Relaxed crystal structures

Cs2BiCl6 (P-3m1), relaxed in r2SCAN:
{"group": "P-3m1", "cell": {"a": 7.4, "c": 6.201}, "sites": [["Cs", "2d", "1/3", "2/3", 0.2604], ["Bi", "1a", 0, 0, 0], ["Cl", "6i", 0.1707, 0.8293, 0.7686]]}

Rb2SbCl6 (C2/m), relaxed in r2SCAN:
{"group": "C2/m", "cell": {"a": 17.149, "b": 7.267, "c": 11.976, "beta": 134.04}, "sites": [["Rb", "4i", 0.3472, 0, 0.7298], ["Rb", "4i", 0.3218, 0, 0.191], ["Sb", "2a", 0, 0, 0], ["Sb", "2c", 0, 0, 0.5], ["Cl", "4i", 0.1801, 0, 0.3007], ["Cl", "8j", 0.9088, 0.2589, 0.033], ["Cl", "4i", 0.1616, 0, 0.7725], ["Cl", "8j", 0.9188, 0.2378, 0.5315]]}
